Relaxed surfaces of CdMg4S5 (I-4)

Miller indices refer to the conventional cell with roughly a = 9.0 Å, c = 5.7 Å. A slab's termination, or an adsorbate's site, needn't be the most stable one. Unless it was free, the lattice is the bulk crystal's, which may come from another functional.

A (120) slab (6 Cd, 24 Mg and 30 S atoms), relaxed in r2SCAN+rVV10:
60
Lattice="5.6888 0 0 0 20.0976 0 0 0 24.5486" pbc="T T F"
S 4.198 0.011 7.048
S 4.326 11.989 7.132
S 4.343 16.141 7.143
S 4.268 4.021 7.174
S 4.252 8.036 7.183
Mg 3.096 2.024 7.601
Mg 3.106 6.024 7.623
Mg 3.089 10.037 7.621
Mg 3.093 18.093 7.589
Cd 3.16 14.068 7.68
Cd 5.583 -0.001 9.144
Mg 5.625 4.017 9.169
S 1.313 6.035 9.23
Mg 5.626 8.053 9.166
Mg 5.629 12.036 9.171
Mg 5.624 16.089 9.193
S 1.389 2.054 9.295
S 1.359 10.046 9.295
S 1.296 14.063 9.349
S 1.396 18.045 9.288
S 4.252 3.956 11.223
S 4.262 8.098 11.23
S 4.156 12.067 11.164
S 4.201 16.078 11.225
Mg 2.765 2.01 11.329
Cd 2.78 6.029 11.327
Mg 2.779 10.046 11.303
Mg 2.772 14.085 11.312
Mg 2.774 18.074 11.321
S 4.152 20.093 11.286
Mg 5.619 0.014 13.228
Mg 5.616 4.003 13.236
Mg 5.623 8.042 13.245
Cd 5.624 12.059 13.221
Mg 5.609 16.078 13.219
S 1.357 2.01 13.324
S 1.418 9.99 13.319
S 1.408 14.132 13.325
S 1.307 18.092 13.263
S 1.312 6.021 13.384
S 4.14 4.025 15.199
S 4.241 0.043 15.261
S 4.204 8.042 15.253
S 4.157 12.052 15.319
S 4.234 16.034 15.254
Mg 2.78 1.999 15.356
Mg 2.784 6.052 15.378
Mg 2.781 10.035 15.382
Mg 2.78 14.071 15.38
Cd 2.738 18.089 15.405
Cd 0.316 4.02 16.868
Mg 0.245 8.051 16.927
Mg 0.262 12.064 16.926
Mg 0.251 16.064 16.948
Mg 0.248 20.093 16.96
S 1.499 1.947 17.405
S 1.481 6.099 17.416
S 1.408 10.052 17.366
S 1.424 14.067 17.375
S 1.354 18.077 17.5

A (312) slab (6 Cd, 24 Mg and 30 S atoms), relaxed in r2SCAN+rVV10 with the first 20 atoms held:
60
Lattice="6.9629 0 0 2.3151 16.4138 0 0 0 24.5637" pbc="T T F"
S 5.833 4.124 11.211
S 1.192 0.855 11.342
Mg 1.167 3.295 11.27
Mg 5.811 6.566 11.291
S 3.486 7.309 11.276
Cd 3.477 9.85 11.279
S 8.045 10.695 11.288
Mg 8.103 13.136 11.272
S 5.797 13.953 11.279
Mg 5.79 16.4 11.284
S 2.347 13.974 13.222
Mg 0.01 0.002 13.301
S 4.648 0.745 13.287
Cd 4.639 3.285 13.29
S 2.244 4.131 13.298
Mg 2.302 6.572 13.283
S 6.958 7.389 13.29
Mg 6.952 9.836 13.294
Mg 4.644 13.145 13.281
S 4.669 10.705 13.353
S 1.156 0.818 7.069
S 5.742 3.977 7.156
S 3.341 7.363 7.168
S 8.078 10.641 7.188
S 5.764 13.934 7.204
Mg 0.931 3.108 7.597
Mg 3.225 9.682 7.602
Mg 7.869 12.95 7.603
Mg 5.553 16.246 7.587
Cd 5.507 6.355 7.673
Cd 0.048 0.034 9.19
Mg 4.646 3.287 9.204
Mg 2.326 6.57 9.217
Mg 6.989 9.874 9.202
S 4.69 10.701 9.208
Mg 4.671 13.151 9.216
S 4.595 0.847 9.291
S 2.334 4.114 9.274
S 7.01 7.435 9.35
S 2.342 13.903 9.28
S 3.522 7.429 15.216
S 1.173 0.825 15.289
S 8.141 10.62 15.29
S 5.748 13.989 15.293
Mg 3.491 0.018 15.354
Mg 1.175 3.272 15.361
S 5.854 4.155 15.355
Mg 5.815 6.604 15.35
Mg 3.503 9.871 15.373
Cd 8.16 13.168 15.375
Cd 2.017 6.358 16.901
Mg 4.414 3.104 16.962
Mg 6.696 9.692 16.971
Mg 4.379 12.965 16.981
Mg 9.037 16.246 16.968
S 4.605 0.789 17.354
S 2.268 3.979 17.404
S 6.82 7.377 17.415
S 4.586 10.655 17.388
S 2.299 13.957 17.498

A (130) slab (8 Cd, 32 Mg and 40 S atoms), relaxed in r2SCAN+rVV10 with the first 30 atoms held:
80
Lattice="11.3775 0 0 2.8444 14.2112 0 0 0 25.7489" pbc="T T F"
S 1.372 2.544 10.944
S 7.061 2.544 10.944
Mg 5.686 4.548 11.186
Mg 11.374 4.548 11.186
S 1.473 6.479 11.44
S 7.161 6.479 11.44
Cd 5.689 8.527 11.738
Cd 11.378 8.527 11.738
S 7.161 10.575 12.036
S 12.85 10.575 12.036
Mg 5.686 12.505 12.29
Mg 11.374 12.505 12.29
S 4.216 0.298 12.532
S 9.905 0.298 12.532
Mg 2.848 2.29 12.874
Mg 8.536 2.29 12.874
S 4.267 4.263 13.159
S 9.955 4.263 13.159
Mg 2.848 6.237 13.444
Mg 8.536 6.237 13.444
S 4.216 8.229 13.786
S 9.905 8.229 13.786
Mg 2.841 10.232 14.028
Mg 8.53 10.232 14.028
S 4.317 12.163 14.282
S 10.006 12.163 14.282
Cd 0 0 14.58
Cd 5.689 0 14.58
S 1.473 2.048 14.878
S 7.161 2.048 14.878
S 2.202 7.091 7.261
Mg 4.579 6.432 7.358
S 6.848 7.125 7.367
Mg 12.024 8.8 8.012
S 12.891 11.009 7.988
S 7.289 11.137 8.019
Mg 6.055 9.176 8.19
S 10.073 0.732 8.497
S 4.454 0.779 8.471
Mg 11.695 12.924 8.663
Mg 6.051 12.999 8.722
Cd 3.152 2.661 9.243
S 4.335 4.836 9.185
S 10.079 4.902 9.151
Cd 8.949 2.764 9.272
Mg 8.445 6.679 9.281
Mg 2.807 6.723 9.543
S 10.029 8.676 9.529
S 4.22 8.791 9.727
Mg 8.645 10.701 9.981
Mg 2.844 10.798 9.982
S 9.961 12.747 10.327
S 4.269 12.781 10.323
Mg 5.717 0.542 10.549
Mg 11.353 0.543 10.539
Mg 5.683 3.978 15.196
Mg 11.373 3.985 15.179
S 1.369 6.015 15.359
S 7.047 6.004 15.371
Mg 5.694 8.012 15.766
Mg 11.483 8.075 15.779
S 7.119 9.997 15.961
S 12.912 10.084 16.152
Mg 5.653 12.033 16.197
Mg 8.902 1.725 16.525
Mg 11.291 12.046 16.451
Mg 3.092 1.883 16.608
S 7.068 13.998 16.636
S 12.84 13.877 16.676
Cd 8.947 5.732 16.969
Cd 3.229 5.871 17.027
S 10.134 3.615 17.219
S 4.404 3.715 17.247
Mg 8.881 9.581 17.574
Mg 3.472 9.979 17.731
S 10.19 7.667 17.79
S 4.454 7.816 17.834
S 9.682 11.645 18.368
Mg 7.418 12.343 18.389
S 5.05 11.662 18.48
